Relaxed structures: P63/mmc Mg(10-10) on Pnma FeB(001)

2 cells of Mg(10-10) on 2 of FeB(001), with [1-213] along [010]; the film is strained by +2.1% and −4.9% in the plane and +1.1% along its normal. The learned potential PET-MAD placed the film on the substrate, for up to three pairs of terminations. DFT then relaxed up to 6 Å on each side of the interface, with the rest of the substrate held and the rest of the film rigid, and the same atoms of each slab alone.

The interface (B24Fe24Mg20), relaxed in r2SCAN+rVV10:
68
Lattice="-5.8315 0 0 -2.9157 -5.4772 0 0 0 38.4" pbc="T T F"
Fe -6.56 -1.758 6.928
Fe -3.645 -1.758 6.928
B -5.103 -0.195 6.947
B -2.187 -0.195 6.947
B -6.56 -5.282 7.878
B -3.645 -5.282 7.878
Fe -5.103 -3.719 7.896
Fe -2.187 -3.719 7.896
B -6.56 -2.543 8.98
B -3.645 -2.543 8.98
Fe -5.103 -0.98 8.962
Fe -2.187 -0.98 8.962
Fe -6.56 -4.497 9.93
Fe -3.645 -4.497 9.93
B -5.103 -2.934 9.912
B -2.187 -2.934 9.912
Fe -6.56 -1.758 10.996
Fe -3.645 -1.758 10.996
B -5.103 -0.195 11.014
B -2.187 -0.195 11.014
B -6.56 -5.282 11.946
B -3.645 -5.282 11.946
Fe -5.103 -3.719 11.964
Fe -2.187 -3.719 11.964
B -6.56 -2.543 13.048
B -3.645 -2.543 13.048
Fe -5.103 -0.98 13.03
Fe -2.187 -0.98 13.03
Fe -6.561 -4.499 14.004
Fe -3.644 -4.499 14.005
B -5.103 -2.935 13.972
B -2.187 -2.934 13.972
Fe -6.564 -1.775 15.069
Fe -3.645 -1.775 15.069
B -5.104 -0.211 15.08
B -2.188 -0.21 15.082
B -6.563 -5.307 16.01
B -3.647 -5.308 16.01
Fe -5.104 -3.724 16.015
Fe -2.189 -3.721 16.02
Fe -5.106 -0.998 17.099
Fe -2.191 -0.986 17.113
B -6.564 -2.536 17.19
B -3.645 -2.539 17.189
Fe -6.585 -4.505 17.978
Fe -3.631 -4.509 17.989
B -5.105 -2.98 18.036
B -2.19 -2.958 18.066
Mg -6.552 -1.503 19.488
Mg -3.671 -1.493 19.487
Mg -5.091 -4.34 20.146
Mg -8.054 -4.178 20.295
Mg -5.137 -2.382 22.28
Mg -6.521 -5.295 22.497
Mg -3.635 -5.18 23.118
Mg -2.191 -2.483 23.112
Mg -5.831 -3.842 25.044
Mg -4.373 -1.103 25.044
Mg -2.917 -3.843 26
Mg -1.459 -1.104 26
Mg -6.559 -5.211 27.812
Mg -5.101 -2.472 27.812
Mg -3.645 -5.212 28.746
Mg -2.187 -2.474 28.746
Mg -5.833 -3.847 30.61
Mg -4.375 -1.109 30.61
Mg -2.916 -3.846 31.471
Mg -1.458 -1.108 31.471

The strained slab of P63/mmc Mg(10-10) alone (Mg20), relaxed in r2SCAN+rVV10:
20
Lattice="-5.8315 0 0 -2.9157 -5.4772 0 0 0 25.6" pbc="T T F"
Mg -5.84 -3.862 6.851
Mg -4.382 -1.123 6.851
Mg -2.924 -3.861 7.712
Mg -1.466 -1.123 7.712
Mg -6.57 -5.229 9.576
Mg -5.112 -2.49 9.576
Mg -3.654 -5.227 10.51
Mg -2.196 -2.488 10.51
Mg -5.844 -3.859 12.322
Mg -4.386 -1.12 12.322
Mg -2.929 -3.86 13.277
Mg -1.471 -1.121 13.277
Mg -6.571 -5.228 15.089
Mg -5.113 -2.489 15.089
Mg -3.657 -5.229 16.023
Mg -2.199 -2.491 16.023
Mg -5.845 -3.864 17.887
Mg -4.387 -1.126 17.887
Mg -2.929 -3.863 18.749
Mg -1.471 -1.125 18.749

The interface (B24Fe24Mg20), relaxed in r2SCAN+rVV10:
68
Lattice="-5.8315 0 0 -2.9157 -5.4772 0 0 0 38.4" pbc="T T F"
B -5.103 -2.934 6.844
B -2.187 -2.934 6.844
Fe -6.56 -4.497 6.862
Fe -3.645 -4.497 6.862
Fe -6.56 -1.758 7.928
Fe -3.645 -1.758 7.928
B -5.103 -0.195 7.946
B -2.187 -0.195 7.946
B -6.56 -5.282 8.877
B -3.645 -5.282 8.877
Fe -5.103 -3.719 8.896
Fe -2.187 -3.719 8.896
B -6.56 -2.543 9.979
B -3.645 -2.543 9.979
Fe -5.103 -0.98 9.961
Fe -2.187 -0.98 9.961
Fe -6.56 -4.497 10.929
Fe -3.645 -4.497 10.929
B -5.103 -2.934 10.911
B -2.187 -2.934 10.911
Fe -6.56 -1.758 11.995
Fe -3.645 -1.758 11.995
B -5.103 -0.195 12.013
B -2.187 -0.195 12.013
B -6.56 -5.282 12.945
B -3.645 -5.282 12.945
Fe -5.103 -3.719 12.963
Fe -2.187 -3.719 12.963
B -6.561 -2.541 14.04
B -3.645 -2.542 14.04
Fe -5.101 -0.956 14.03
Fe -2.188 -0.955 14.03
Fe -6.56 -4.499 14.987
Fe -3.646 -4.5 14.986
B -5.103 -2.916 14.992
B -2.187 -2.918 14.991
Fe -6.563 -1.695 15.998
Fe -3.642 -1.703 16.003
B -5.104 -0.142 16.136
B -2.185 -0.137 16.14
Fe -2.187 -3.654 17.006
Fe -5.102 -3.65 17.012
B -6.561 -5.23 17.06
B -3.643 -5.241 17.067
B -6.564 -2.485 17.984
B -3.639 -2.517 18.031
Fe -5.08 -1.064 18.017
Fe -2.207 -1.05 18.023
Mg -5.106 -3.954 19.629
Mg -2.16 -3.969 19.587
Mg -0.745 -1.152 20.165
Mg -3.612 -1.293 20.338
Mg -6.597 -3.005 22.36
Mg -5.203 -0.096 22.517
Mg -3.71 -2.899 23.18
Mg -2.26 -0.205 23.175
Mg -7.374 -4.273 25.093
Mg -5.916 -1.534 25.093
Mg -4.459 -4.274 26.049
Mg -3.001 -1.535 26.049
Mg -6.644 -2.903 27.861
Mg -5.186 -0.165 27.861
Mg -3.73 -2.905 28.795
Mg -2.272 -0.166 28.795
Mg -7.375 -4.278 30.659
Mg -5.917 -1.54 30.659
Mg -4.459 -4.277 31.52
Mg -3.001 -1.538 31.52
